Relaxed structures from a DFT study of these cases:
- dicarbonyl(cyclopentadienyl)(ethyl)ruthenium adsorbed on a full inhibitor layer of aniline (bound by aniline → C6H6N* + ½ H2; 1.9 per nm²) on bare Ru(0001)
- the reaction RuCpEt(CO)2 → Ru(C5H5)Et(CO)* + CO* (RuCpEt(CO)2 = dicarbonyl(cyclopentadienyl)(ethyl)ruthenium) at a full inhibitor layer of aniline (bound by aniline → C6H6N* + ½ H2; 1.9 per nm²) on bare Ru(0001)
- the reaction RuCpEt(CO)2 → C9H9O2Ru* + H* (by C-H scission; RuCpEt(CO)2 = dicarbonyl(cyclopentadienyl)(ethyl)ruthenium) at a full inhibitor layer of aniline (bound by aniline → C6H6N* + ½ H2; 1.9 per nm²) on bare Ru(0001)
- the reaction [C6H6N]* + RuCpEt(CO)2 → [C6H6N]Ru(C5H5)Et(CO)* + CO (RuCpEt(CO)2 = dicarbonyl(cyclopentadienyl)(ethyl)ruthenium) at a full inhibitor layer of aniline (bound by aniline → C6H6N* + ½ H2; 1.9 per nm²) on bare Ru(0001)
- dicarbonyl(cyclopentadienyl)(ethyl)ruthenium adsorbed on a full inhibitor layer of aniline (bound by aniline → C6H6N* + ½ H2; 1.9 per nm²), less one molecule per cell, on bare Ru(0001)
- the reaction RuCpEt(CO)2 → Ru(C5H5)Et(CO)* + CO* (RuCpEt(CO)2 = dicarbonyl(cyclopentadienyl)(ethyl)ruthenium) at a full inhibitor layer of aniline (bound by aniline → C6H6N* + ½ H2; 1.9 per nm²), less one molecule per cell, on bare Ru(0001)

They can include metastable forms and reference structures, such as a clean host or a free molecule. Learned potentials proposed many of the starting structures, and made any amorphous part.

A slab (C27H28N3O2Ru101), relaxed in r2SCAN+rVV10 with the first 50 atoms held:
161
Lattice="13.485 0 0 -6.7425 11.6784 0 0 0 27.5" pbc="T T F"
Ru 0 1.557 6
Ru 2.697 1.557 6
Ru 5.394 1.557 6
Ru 8.091 1.557 6
Ru 10.788 1.557 6
Ru -1.349 3.893 6
Ru 1.348 3.893 6
Ru 4.045 3.893 6
Ru 6.742 3.893 6
Ru 9.439 3.893 6
Ru -2.697 6.229 6
Ru 0 6.229 6
Ru 2.697 6.229 6
Ru 5.394 6.229 6
Ru 8.091 6.229 6
Ru -4.046 8.564 6
Ru -1.349 8.564 6
Ru 1.348 8.564 6
Ru 4.045 8.564 6
Ru 6.742 8.564 6
Ru -5.394 10.9 6
Ru -2.697 10.9 6
Ru 0 10.9 6
Ru 2.697 10.9 6
Ru 5.394 10.9 6
Ru 1.348 0.779 8.126
Ru 4.045 0.779 8.126
Ru 6.742 0.779 8.126
Ru 9.439 0.779 8.126
Ru 12.136 0.779 8.126
Ru 0 3.114 8.126
Ru 2.697 3.114 8.126
Ru 5.394 3.114 8.126
Ru 8.091 3.114 8.126
Ru 10.788 3.114 8.126
Ru -1.349 5.45 8.126
Ru 1.348 5.45 8.126
Ru 4.045 5.45 8.126
Ru 6.742 5.45 8.126
Ru 9.439 5.45 8.126
Ru -2.697 7.786 8.126
Ru 0 7.786 8.126
Ru 2.697 7.786 8.126
Ru 5.394 7.786 8.126
Ru 8.091 7.786 8.126
Ru -4.046 10.121 8.126
Ru -1.349 10.121 8.126
Ru 1.348 10.121 8.126
Ru 4.045 10.121 8.126
Ru 6.742 10.121 8.126
Ru 8.102 1.549 10.239
Ru 2.665 1.581 10.198
Ru 5.419 1.565 10.21
Ru -1.343 3.897 10.234
Ru 1.348 3.911 10.245
Ru 9.448 3.905 10.242
Ru 5.402 6.225 10.231
Ru -1.341 8.562 10.224
Ru 4.042 8.572 10.246
Ru -2.694 10.869 10.208
Ru 2.692 10.887 10.197
Ru -0.001 1.551 10.254
Ru 10.791 1.571 10.251
Ru 4.071 3.901 10.267
Ru 6.738 3.893 10.273
Ru -2.701 6.228 10.252
Ru 0.007 6.215 10.258
Ru 2.707 6.228 10.262
Ru 8.082 6.231 10.275
Ru -4.051 8.558 10.254
Ru 1.347 8.578 10.27
Ru 6.75 8.565 10.261
Ru -5.396 10.9 10.256
Ru 0.018 10.877 10.281
Ru 5.383 10.906 10.262
Ru 4.026 0.801 12.182
Ru 1.414 0.764 12.314
Ru 6.72 0.805 12.278
Ru 9.436 0.826 12.327
Ru 2.699 3.122 12.267
Ru 8.129 3.106 12.301
Ru 4.071 5.443 12.329
Ru 6.785 5.407 12.339
Ru -1.348 5.505 12.326
Ru 1.385 5.504 12.339
Ru 9.459 5.473 12.279
Ru -2.694 7.789 12.267
Ru -0.017 7.811 12.279
Ru 2.707 7.816 12.282
Ru 5.4 7.799 12.316
Ru 8.124 7.781 12.347
Ru -4.037 10.099 12.332
Ru 4.006 10.121 12.346
Ru 6.744 10.143 12.321
Ru 12.124 0.81 12.359
Ru 5.435 3.013 12.359
Ru 0.04 3.091 12.353
Ru 10.824 3.151 12.351
Ru -1.385 10.17 12.389
Ru 1.383 10.1 12.571
H -0.11 9.322 13.346
C 5.119 11.022 13.823
N 5.766 1.589 14.004
C 9.029 1.379 14.134
C 4.65 0.724 14.242
C 3.333 1.275 14.302
C 2.136 0.452 14.412
C 0.135 4.917 14.438
C 4.434 6.944 14.413
C 6.916 6.931 14.446
C 5.666 7.661 14.444
O 6.133 10.621 14.444
C -1.882 10.95 14.393
H 3.264 2.351 14.506
C -0.833 2.64 14.458
C 11.319 3.193 14.498
C 0.31 3.479 14.464
C -2.325 4.61 14.47
C 5.618 4.812 14.511
C -1.196 5.488 14.477
C 4.376 5.517 14.489
C 6.876 5.486 14.509
N 1.25 5.682 14.471
N 8.074 7.646 14.479
C -3.083 10.142 14.493
C -4.387 10.691 14.482
Ru 3.116 11.306 14.571
O 8.445 2.32 14.657
H 0.972 6.648 14.653
H 8.851 7.032 14.727
H 3.552 7.504 14.688
C 1.488 10.047 14.73
H -0.71 1.612 14.778
H 6.367 1.806 14.798
H 5.606 3.776 14.819
H 10.194 5.01 14.777
H 5.692 8.667 14.841
H -5.189 10.061 14.839
H 1.256 3.124 14.858
H 7.749 4.956 14.88
H 3.477 5.064 14.889
H -1.299 6.495 14.872
H -2.977 9.127 14.866
H 1.308 0.839 15.002
H 10.575 2.627 15.029
H -1.031 10.644 14.994
H 2.032 7.929 15.18
H 7.379 0.337 15.462
C 1.667 8.873 15.534
C 1.109 11.079 15.695
H 11.671 0.917 16.126
C 10.79 0.309 16.334
H 5.246 10.212 16.687
H 10.059 0.933 16.857
C 1.329 9.134 16.869
C 1.001 10.485 16.98
C 4.432 10.769 17.154
H 3.587 10.093 17.306
H 1.375 8.418 17.679
H 0.691 10.996 17.882
H 4.774 11.072 18.153

A slab (C27H28N3O2Ru101), relaxed in r2SCAN+rVV10 with the first 50 atoms held:
161
Lattice="13.485 0 0 -6.7425 11.6784 0 0 0 27.5" pbc="T T F"
Ru 0 1.557 6
Ru 2.697 1.557 6
Ru 5.394 1.557 6
Ru 8.091 1.557 6
Ru 10.788 1.557 6
Ru -1.349 3.893 6
Ru 1.348 3.893 6
Ru 4.045 3.893 6
Ru 6.742 3.893 6
Ru 9.439 3.893 6
Ru -2.697 6.229 6
Ru 0 6.229 6
Ru 2.697 6.229 6
Ru 5.394 6.229 6
Ru 8.091 6.229 6
Ru -4.046 8.564 6
Ru -1.349 8.564 6
Ru 1.348 8.564 6
Ru 4.045 8.564 6
Ru 6.742 8.564 6
Ru -5.394 10.9 6
Ru -2.697 10.9 6
Ru 0 10.9 6
Ru 2.697 10.9 6
Ru 5.394 10.9 6
Ru 1.348 0.779 8.126
Ru 4.045 0.779 8.126
Ru 6.742 0.779 8.126
Ru 9.439 0.779 8.126
Ru 12.136 0.779 8.126
Ru 0 3.114 8.126
Ru 2.697 3.114 8.126
Ru 5.394 3.114 8.126
Ru 8.091 3.114 8.126
Ru 10.788 3.114 8.126
Ru -1.349 5.45 8.126
Ru 1.348 5.45 8.126
Ru 4.045 5.45 8.126
Ru 6.742 5.45 8.126
Ru 9.439 5.45 8.126
Ru -2.697 7.786 8.126
Ru 0 7.786 8.126
Ru 2.697 7.786 8.126
Ru 5.394 7.786 8.126
Ru 8.091 7.786 8.126
Ru -4.046 10.121 8.126
Ru -1.349 10.121 8.126
Ru 1.348 10.121 8.126
Ru 4.045 10.121 8.126
Ru 6.742 10.121 8.126
Ru 0.001 1.553 10.245
Ru 2.662 1.583 10.199
Ru 5.421 1.569 10.215
Ru -1.351 3.899 10.237
Ru 1.347 3.913 10.245
Ru 9.447 3.898 10.232
Ru 5.402 6.22 10.245
Ru -1.348 8.556 10.219
Ru 1.346 8.578 10.241
Ru 4.056 8.567 10.244
Ru -5.399 10.897 10.244
Ru -2.696 10.869 10.215
Ru 0.008 10.893 10.249
Ru 2.699 10.904 10.216
Ru 8.115 1.545 10.257
Ru 10.784 1.559 10.268
Ru 4.071 3.901 10.273
Ru 6.733 3.888 10.27
Ru -2.699 6.228 10.254
Ru 0.007 6.214 10.274
Ru 2.704 6.22 10.258
Ru 8.086 6.226 10.264
Ru -4.054 8.56 10.254
Ru 6.742 8.559 10.256
Ru 5.378 10.895 10.263
Ru 4.023 0.802 12.181
Ru 2.685 7.788 12.247
Ru 1.399 0.771 12.306
Ru 6.711 0.789 12.289
Ru 12.15 0.789 12.287
Ru 0.036 3.091 12.336
Ru 2.698 3.119 12.268
Ru 8.142 3.103 12.277
Ru 10.805 3.142 12.334
Ru 9.467 5.473 12.277
Ru -2.717 7.777 12.287
Ru 0.011 7.821 12.288
Ru 5.404 7.777 12.31
Ru 8.107 7.794 12.339
Ru -4.045 10.104 12.329
Ru 6.723 10.152 12.308
Ru 5.445 3.02 12.376
Ru 6.806 5.388 12.356
Ru -1.356 5.498 12.354
Ru 1.394 5.492 12.35
Ru 4.08 5.458 12.381
Ru 1.313 10.109 12.358
Ru 4.026 10.11 12.367
Ru -1.383 10.176 12.375
Ru 9.459 0.81 12.478
H -1.352 8.545 13.309
N 5.741 1.523 14.019
C 4.854 10.761 14.071
C 4.586 0.704 14.245
C 8.984 1.237 14.288
C 3.296 1.314 14.296
C 2.056 0.554 14.408
C -0.897 2.687 14.404
C 0.291 3.467 14.447
C 6.872 6.938 14.437
C 5.518 7.459 14.45
H 2.657 8.13 14.394
C 1.195 9.818 14.396
O 6.051 10.715 14.388
C -2.026 10.915 14.354
H 3.275 2.392 14.494
C 11.277 3.295 14.462
C 5.967 4.615 14.502
C -2.278 4.725 14.48
C 0.193 4.913 14.456
C 4.62 5.112 14.533
C -1.111 5.536 14.512
C 7.069 5.509 14.508
N 1.346 5.621 14.501
C 4.426 6.509 14.521
N 7.931 7.797 14.465
C -3.277 10.176 14.482
C -4.538 10.789 14.492
H -0.811 1.64 14.679
H 1.128 6.596 14.713
H 6.345 1.703 14.821
H 1.212 3.058 14.843
H 6.154 3.608 14.838
H 8.034 5.141 14.845
H 10.264 5.179 14.778
H 8.768 7.29 14.757
H -5.371 10.193 14.832
Ru 3.044 10.985 14.805
H 3.826 4.495 14.935
H -1.168 6.555 14.877
H 3.481 6.819 14.929
H 5.391 8.428 14.921
C 2.206 8.945 14.942
H -3.213 9.159 14.853
H 1.251 0.983 15.001
O 8.45 2.044 15.003
H 10.496 2.767 14.983
H -1.218 10.532 14.966
H 0.255 11.573 15.449
C 0.905 10.719 15.488
H 11.528 1.079 15.863
C 10.832 0.407 16.349
C 2.584 9.327 16.254
C 1.759 10.448 16.581
H 10.076 1.035 16.828
H 3.312 8.847 16.888
H 5.542 10.562 16.895
C 4.845 11.256 17.371
H 1.792 11.006 17.504
H 12.178 0.228 18.028
H 4.183 10.676 18.018

A slab (C27H28N3O2Ru101), relaxed in r2SCAN+rVV10 with the first 50 atoms held:
161
Lattice="13.485 0 0 -6.7425 11.6784 0 0 0 27.5" pbc="T T F"
Ru 0 1.557 6
Ru 2.697 1.557 6
Ru 5.394 1.557 6
Ru 8.091 1.557 6
Ru 10.788 1.557 6
Ru -1.349 3.893 6
Ru 1.348 3.893 6
Ru 4.045 3.893 6
Ru 6.742 3.893 6
Ru 9.439 3.893 6
Ru -2.697 6.229 6
Ru 0 6.229 6
Ru 2.697 6.229 6
Ru 5.394 6.229 6
Ru 8.091 6.229 6
Ru -4.046 8.564 6
Ru -1.349 8.564 6
Ru 1.348 8.564 6
Ru 4.045 8.564 6
Ru 6.742 8.564 6
Ru -5.394 10.9 6
Ru -2.697 10.9 6
Ru 0 10.9 6
Ru 2.697 10.9 6
Ru 5.394 10.9 6
Ru 1.348 0.779 8.126
Ru 4.045 0.779 8.126
Ru 6.742 0.779 8.126
Ru 9.439 0.779 8.126
Ru 12.136 0.779 8.126
Ru 0 3.114 8.126
Ru 2.697 3.114 8.126
Ru 5.394 3.114 8.126
Ru 8.091 3.114 8.126
Ru 10.788 3.114 8.126
Ru -1.349 5.45 8.126
Ru 1.348 5.45 8.126
Ru 4.045 5.45 8.126
Ru 6.742 5.45 8.126
Ru 9.439 5.45 8.126
Ru -2.697 7.786 8.126
Ru 0 7.786 8.126
Ru 2.697 7.786 8.126
Ru 5.394 7.786 8.126
Ru 8.091 7.786 8.126
Ru -4.046 10.121 8.126
Ru -1.349 10.121 8.126
Ru 1.348 10.121 8.126
Ru 4.045 10.121 8.126
Ru 6.742 10.121 8.126
Ru 2.69 1.562 10.237
Ru -1.348 3.894 10.223
Ru 1.349 3.898 10.247
Ru 9.438 3.895 10.245
Ru 5.397 6.227 10.219
Ru -1.344 8.554 10.235
Ru 4.036 8.566 10.24
Ru 6.747 8.562 10.242
Ru -2.698 10.902 10.219
Ru 5.4 1.55 10.272
Ru 8.093 1.546 10.27
Ru 10.797 1.546 10.251
Ru 0 1.553 10.253
Ru 4.053 3.89 10.251
Ru 6.745 3.882 10.253
Ru -2.706 6.228 10.261
Ru 0.002 6.215 10.262
Ru 2.696 6.23 10.258
Ru 8.084 6.231 10.27
Ru -4.044 8.561 10.262
Ru 1.359 8.568 10.255
Ru -5.386 10.902 10.251
Ru 0.005 10.918 10.266
Ru 2.702 10.913 10.272
Ru 5.397 10.904 10.254
Ru 12.188 0.743 12.301
Ru 1.346 0.767 12.299
Ru 4.032 0.816 12.312
Ru 0.037 3.08 12.327
Ru 2.707 3.118 12.269
Ru 5.41 3.115 12.302
Ru 8.115 3.085 12.294
Ru 10.783 3.102 12.317
Ru 4.049 5.442 12.315
Ru 6.769 5.406 12.326
Ru -1.362 5.492 12.331
Ru 9.445 5.452 12.293
Ru -2.685 7.786 12.29
Ru 0.033 7.808 12.272
Ru 2.67 7.798 12.293
Ru 5.387 7.824 12.306
Ru 8.099 7.784 12.349
Ru -4.058 10.113 12.328
Ru -1.32 10.091 12.301
Ru 6.714 10.154 12.28
Ru 6.743 0.825 12.396
Ru 9.442 0.799 12.367
Ru 1.367 5.471 12.352
Ru 1.354 10.082 12.353
Ru 4.085 10.126 12.362
C 2.747 10.891 13.714
C 2.809 0.039 14.389
C 4.082 0.702 14.443
C -1.102 2.565 14.427
C -2.435 4.635 14.409
C 0.047 4.772 14.442
C 5.546 4.807 14.389
C 4.293 6.918 14.423
C 6.779 6.967 14.433
C 5.514 7.675 14.443
C -2.842 9.519 14.397
C -1.536 10.142 14.439
C 11.097 3.203 14.452
C 0.111 3.321 14.463
C -1.244 5.429 14.477
N 1.217 5.462 14.486
C 4.286 5.489 14.463
C 6.785 5.52 14.465
N 7.936 7.685 14.481
C -4.038 10.292 14.48
C -1.456 11.581 14.469
N 6.504 0.538 14.616
H 1.925 0.62 14.662
H 12.424 1.513 14.715
H 5.571 3.747 14.651
H 10.107 5.111 14.684
H 1.035 6.437 14.728
H 3.378 7.44 14.71
H -2.905 8.467 14.684
H 0.496 11.51 14.674
H 8.698 7.066 14.76
H -4.945 9.821 14.838
H 4.132 1.696 14.866
H 10.259 2.667 14.879
H 1.015 2.89 14.881
H 3.414 4.985 14.861
H 7.658 5.022 14.87
H -1.287 6.432 14.892
H 5.511 8.673 14.869
H -0.716 9.592 14.889
O 2.662 10.896 14.923
H 7.755 2.852 14.961
H 8.922 1.817 15.778
C 8.082 2.496 15.961
H 9.288 4.259 16.477
Ru 6.595 1.198 16.684
H 0.957 10.012 16.662
C 5.344 2.502 16.758
O 4.492 3.282 16.939
C 8.482 3.632 16.883
H 7.635 4.284 17.109
C 0.606 10.76 17.358
H -1.592 10.333 17.544
H 9.225 0.179 17.775
H 8.849 3.245 17.836
C -0.742 10.948 17.796
C 8.166 0.062 17.949
C 5.998 0.407 18.648
C 7.338 0.915 18.742
H 5.138 0.813 19.158
H 7.664 1.731 19.365

A slab (C26H28N3ORu101), relaxed in r2SCAN+rVV10 with the first 50 atoms held:
159
Lattice="13.485 0 0 -6.7425 11.6784 0 0 0 27.5" pbc="T T F"
Ru 0 1.557 6
Ru 2.697 1.557 6
Ru 5.394 1.557 6
Ru 8.091 1.557 6
Ru 10.788 1.557 6
Ru -1.349 3.893 6
Ru 1.348 3.893 6
Ru 4.045 3.893 6
Ru 6.742 3.893 6
Ru 9.439 3.893 6
Ru -2.697 6.229 6
Ru 0 6.229 6
Ru 2.697 6.229 6
Ru 5.394 6.229 6
Ru 8.091 6.229 6
Ru -4.046 8.564 6
Ru -1.349 8.564 6
Ru 1.348 8.564 6
Ru 4.045 8.564 6
Ru 6.742 8.564 6
Ru -5.394 10.9 6
Ru -2.697 10.9 6
Ru 0 10.9 6
Ru 2.697 10.9 6
Ru 5.394 10.9 6
Ru 1.348 0.779 8.126
Ru 4.045 0.779 8.126
Ru 6.742 0.779 8.126
Ru 9.439 0.779 8.126
Ru 12.136 0.779 8.126
Ru 0 3.114 8.126
Ru 2.697 3.114 8.126
Ru 5.394 3.114 8.126
Ru 8.091 3.114 8.126
Ru 10.788 3.114 8.126
Ru -1.349 5.45 8.126
Ru 1.348 5.45 8.126
Ru 4.045 5.45 8.126
Ru 6.742 5.45 8.126
Ru 9.439 5.45 8.126
Ru -2.697 7.786 8.126
Ru 0 7.786 8.126
Ru 2.697 7.786 8.126
Ru 5.394 7.786 8.126
Ru 8.091 7.786 8.126
Ru -4.046 10.121 8.126
Ru -1.349 10.121 8.126
Ru 1.348 10.121 8.126
Ru 4.045 10.121 8.126
Ru 6.742 10.121 8.126
Ru 2.698 1.56 10.239
Ru -1.349 3.889 10.227
Ru 1.352 3.899 10.248
Ru 5.394 6.229 10.223
Ru -1.344 8.556 10.24
Ru 1.354 8.562 10.248
Ru 4.039 8.567 10.243
Ru 6.748 8.565 10.243
Ru -2.695 10.911 10.23
Ru 0.002 10.913 10.249
Ru 5.399 1.546 10.276
Ru 0.001 1.554 10.256
Ru 8.098 1.559 10.259
Ru 10.799 1.558 10.259
Ru 4.053 3.886 10.25
Ru 6.741 3.881 10.256
Ru 9.438 3.897 10.251
Ru -2.707 6.226 10.259
Ru 0.009 6.215 10.264
Ru 2.699 6.229 10.261
Ru 8.082 6.232 10.274
Ru -4.044 8.562 10.259
Ru -5.385 10.901 10.253
Ru 2.705 10.918 10.253
Ru 5.403 10.902 10.257
Ru 12.162 0.726 12.312
Ru 1.365 0.772 12.285
Ru 9.455 0.757 12.297
Ru 0.038 3.078 12.336
Ru 2.713 3.119 12.273
Ru 5.401 3.107 12.301
Ru 8.093 3.093 12.302
Ru 4.049 5.434 12.33
Ru 6.756 5.425 12.311
Ru 9.439 5.447 12.294
Ru -1.359 5.481 12.314
Ru -2.69 7.775 12.286
Ru 0.03 7.805 12.273
Ru 2.673 7.837 12.304
Ru 5.378 7.842 12.319
Ru 8.104 7.788 12.349
Ru -4.038 10.115 12.337
Ru -1.321 10.084 12.293
Ru 1.398 10.089 12.271
Ru 4.036 10.169 12.288
Ru 6.733 10.161 12.282
Ru 4.027 0.824 12.393
Ru 6.795 0.788 12.372
Ru 10.774 3.106 12.353
Ru 1.361 5.473 12.36
C -1.04 2.479 14.425
C -2.491 4.467 14.444
C -0.011 4.747 14.443
C 5.383 4.958 14.432
C 6.673 5.588 14.447
C 6.764 7.033 14.431
C 4.281 7.146 14.399
C -2.888 9.567 14.41
C -1.525 10.054 14.434
H 0.613 11.115 14.363
C -1.285 11.471 14.444
C 3.017 0.203 14.482
N 6.767 0.259 14.52
C 4.353 0.719 14.529
C 11.122 3.046 14.49
C 0.129 3.302 14.466
C -1.336 5.333 14.464
N 1.128 5.489 14.492
C 4.179 5.714 14.475
N 7.961 7.686 14.481
C 5.547 7.818 14.453
C -3.992 10.462 14.492
H 12.554 1.43 14.706
H 5.33 3.907 14.712
H 10.038 4.892 14.75
H 0.901 6.459 14.716
H 8.69 7.019 14.74
H 3.395 7.727 14.669
H -3.06 8.532 14.706
H 2.212 0.859 14.806
H 8.385 2.724 14.771
H 7.51 5.031 14.844
H 10.329 2.451 14.925
H 1.056 2.92 14.879
H 3.262 5.28 14.857
H -1.438 6.325 14.897
H 5.612 8.824 14.855
H -0.759 9.421 14.873
H -4.935 10.091 14.876
H 4.547 1.693 14.961
H 10.472 0.039 15.2
H 6.852 3.083 15.546
H 2.025 9.682 15.454
C 7.864 2.737 15.758
C 3.101 11.539 16.062
C 2.216 10.428 16.219
Ru 7.721 0.715 16.371
H 8.473 4.735 16.481
C 8.523 3.673 16.762
H 9.577 3.442 16.918
C 6.2 1.234 17.224
C 9.77 0.626 17.264
H 10.343 1.511 17.492
C 1.623 10.479 17.495
H 8.026 3.59 17.732
O 5.25 1.582 17.797
H 0.921 9.77 17.906
C 2.103 11.668 18.14
H 8.598 0.312 19.139

A slab (C21H22N2O2Ru101), relaxed in r2SCAN+rVV10 with the first 50 atoms held:
148
Lattice="13.485 0 0 -6.7425 11.6784 0 0 0 25" pbc="T T F"
Ru 0 1.557 6
Ru 2.697 1.557 6
Ru 5.394 1.557 6
Ru 8.091 1.557 6
Ru 10.788 1.557 6
Ru -1.349 3.893 6
Ru 1.348 3.893 6
Ru 4.045 3.893 6
Ru 6.742 3.893 6
Ru 9.439 3.893 6
Ru -2.697 6.229 6
Ru 0 6.229 6
Ru 2.697 6.229 6
Ru 5.394 6.229 6
Ru 8.091 6.229 6
Ru -4.046 8.564 6
Ru -1.349 8.564 6
Ru 1.348 8.564 6
Ru 4.045 8.564 6
Ru 6.742 8.564 6
Ru -5.394 10.9 6
Ru -2.697 10.9 6
Ru 0 10.9 6
Ru 2.697 10.9 6
Ru 5.394 10.9 6
Ru 1.348 0.779 8.126
Ru 4.045 0.779 8.126
Ru 6.742 0.779 8.126
Ru 9.439 0.779 8.126
Ru 12.136 0.779 8.126
Ru 0 3.114 8.126
Ru 2.697 3.114 8.126
Ru 5.394 3.114 8.126
Ru 8.091 3.114 8.126
Ru 10.788 3.114 8.126
Ru -1.349 5.45 8.126
Ru 1.348 5.45 8.126
Ru 4.045 5.45 8.126
Ru 6.742 5.45 8.126
Ru 9.439 5.45 8.126
Ru -2.697 7.786 8.126
Ru 0 7.786 8.126
Ru 2.697 7.786 8.126
Ru 5.394 7.786 8.126
Ru 8.091 7.786 8.126
Ru -4.046 10.121 8.126
Ru -1.349 10.121 8.126
Ru 1.348 10.121 8.126
Ru 4.045 10.121 8.126
Ru 6.742 10.121 8.126
Ru 2.686 1.563 10.248
Ru 10.807 1.567 10.243
Ru -1.366 3.888 10.213
Ru 1.356 3.904 10.227
Ru 6.742 3.886 10.25
Ru 5.391 6.228 10.225
Ru -1.349 8.556 10.247
Ru 4.047 8.565 10.245
Ru -2.692 10.897 10.228
Ru 5.394 1.549 10.254
Ru 8.096 1.548 10.259
Ru -0.006 1.563 10.251
Ru 4.055 3.887 10.269
Ru 9.442 3.893 10.253
Ru -2.696 6.232 10.266
Ru 0.007 6.213 10.26
Ru 2.698 6.232 10.255
Ru 8.087 6.236 10.265
Ru -4.042 8.561 10.263
Ru 1.349 8.567 10.253
Ru 6.748 8.56 10.251
Ru -5.393 10.902 10.254
Ru -0.004 10.897 10.253
Ru 2.699 10.9 10.253
Ru 5.392 10.912 10.261
Ru 1.333 0.751 12.281
Ru 4.038 0.814 12.313
Ru 6.765 0.795 12.326
Ru 9.43 0.759 12.31
Ru 2.685 3.134 12.309
Ru 5.416 3.107 12.291
Ru 8.112 3.118 12.272
Ru 4.032 5.443 12.333
Ru 6.776 5.411 12.33
Ru 9.473 5.433 12.285
Ru -1.342 5.464 12.307
Ru 1.328 5.477 12.286
Ru -2.659 7.736 12.3
Ru 0.042 7.752 12.289
Ru 2.658 7.819 12.307
Ru 5.389 7.822 12.321
Ru -4.042 10.129 12.32
Ru 1.387 10.081 12.279
Ru 4.044 10.118 12.284
Ru 6.719 10.147 12.285
Ru 12.175 0.746 12.413
Ru 0.015 3.118 12.376
Ru 10.811 3.166 12.388
Ru 8.111 7.786 12.363
Ru -1.314 10.072 12.351
C 10.906 1.561 13.835
C 0.766 2.937 14.134
C 3.031 0.006 14.429
C 5.523 0.065 14.435
C 4.248 0.757 14.445
N 6.659 0.818 14.446
O 9.875 1.071 14.387
C 5.479 4.824 14.442
C 4.28 6.967 14.43
C 6.772 6.959 14.447
C 4.234 5.535 14.487
C 6.738 5.51 14.486
C 5.52 7.691 14.457
N 7.938 7.665 14.494
C -2.458 9.578 14.454
C -3.725 10.254 14.471
C -1.217 10.291 14.501
O 1.884 2.985 14.626
H 0.077 0.31 14.733
H 7.474 0.279 14.74
H 2.126 0.529 14.721
H 5.48 3.767 14.716
H 3.373 7.512 14.698
H -2.444 8.52 14.724
H 4.233 1.765 14.846
Ru -1.171 2.738 14.802
H 8.704 7.045 14.76
H 3.355 5.039 14.882
H 7.6 4.991 14.891
H -1.478 5.776 14.88
H 5.542 8.693 14.871
H -4.592 9.728 14.86
H -0.326 9.799 14.879
H 9.784 4.272 15.108
C -1.595 4.899 15.507
C -0.34 0.864 15.58
C 10.71 4.111 15.641
H 4.636 11.287 15.685
H 0.497 1.178 16.21
C 5.449 11.634 16.327
C -0.599 4.334 16.35
H 0.416 4.684 16.452
C 10.971 3.06 16.566
H 5.988 10.749 16.691
H 10.273 2.298 16.872
C -1.163 3.206 17
H 11.738 0.433 17.199
H -0.652 2.565 17.701
